Relaxed structures from a DFT study of the etch step (*O)3SiF + H2O(g) → (*O)2SiF(OH) + *OH (H2O breaking the Si-O back bond) on amorphous SiO2 with 1.4 free OH per nm²

They can include metastable forms, forms that only their symmetry keeps from distorting, and reference structures, such as a clean host or a free molecule. Many lattices were held, and may come from another functional. Learned potentials proposed many of the starting structures, and made any amorphous part.

A slab (1 F, 9 H, 58 O and 29 Si atoms), relaxed in r2SCAN+rVV10 with the first 34 atoms held:
97
Lattice="12.0481 0 0 -0.1842 12.0409 0 0 0 25" pbc="T T F"
H 6.495 8.504 6
H 1.397 2.37 6.221
H 5.891 4.253 6.189
H 11.44 11.547 6.236
O 0.269 11.59 6.618
O 0.771 2.226 6.933
O 8.161 3.645 7.092
H 10.634 4.226 7.212
Si 6.606 3.958 7.436
Si 6.571 8.685 7.449
Si 0.771 0.764 7.654
O 7.192 10.182 7.744
H 2.94 4.14 7.884
Si 9.444 3.98 8.027
O 5.941 2.668 8.148
O 7.549 7.546 8.092
O 5.076 8.57 8.086
O 2.237 0.405 8.21
O 6.488 5.182 8.481
O 9.145 0.083 8.704
O 11.695 0.874 8.784
O 9.067 5.368 8.81
O 3.884 10.753 8.875
O 9.703 2.679 8.951
Si 7.654 6.183 8.968
Si 7.948 10.878 9
Si 3.326 0.06 9.346
Si 10.2 1.178 9.301
Si 4.285 9.267 9.312
O 8.806 9.659 9.647
O 2.968 8.441 9.835
O 6.863 11.426 10.101
O 5.329 9.28 10.562
O 2.308 11.819 10.685
Si 2.947 4.299 9.367
O 4.47 1.153 9.649
Si 5.324 2.516 9.627
O 2.96 5.888 9.586
O 4.322 3.717 9.997
O 1.724 3.634 10.225
O 7.341 6.417 10.536
O 6.578 2.626 10.633
Si 2.839 7.068 10.655
O 10.482 1.105 10.875
Si 9.112 9.479 11.293
O 1.419 6.947 11.426
O 9.128 3.251 11.542
Si 7.713 2.487 11.745
O 4.097 7.118 11.686
Si 7.091 11.6 11.675
O 8.136 0.917 11.839
Si 1.324 3.363 11.788
O 8.975 7.941 11.799
O 10.533 10.075 11.818
Si 10.431 2.33 11.93
O 11.762 3.228 11.891
Si 5.045 8.427 11.939
Si 7.663 6.985 12.016
O 7.965 10.316 12.084
Si 2.03 0.304 12.164
O 2.003 1.945 12.242
O 6.437 7.913 12.535
O 0.367 11.785 12.552
O 5.807 11.888 12.625
O 1.739 4.684 12.695
Si 1.123 6.216 12.847
O 4.277 9.431 12.916
O 7.801 5.797 13.104
Si 11.322 10.712 13.105
O 7.151 2.889 13.172
O 11.599 6.057 13.212
O 2.923 11.757 13.231
O 10.214 1.627 13.349
O 0.119 9.506 13.819
Si 3.693 10.517 13.942
O 1.705 7.287 13.961
Si 9.319 0.572 14.236
O 10.248 11.376 14.183
Si 6.284 0.016 14.256
O 7.715 11.712 14.305
O 9.652 4.896 14.626
Si 1.308 8.743 14.615
Si 8.086 5.365 14.665
Si 10.968 5.806 14.691
Si 7.343 2.571 14.752
O 2.607 9.688 14.82
O 4.933 11.09 14.854
O 6.134 1.476 14.981
O 8.716 1.793 15.217
O 7.268 4.09 15.31
O 10.527 7.169 15.442
F 0.045 5.057 15.523
O 7.792 6.605 15.651
H 8.555 7.186 15.782
H 11.231 7.732 15.826
O 0.687 8.481 16.112
H 1.261 8.071 16.765
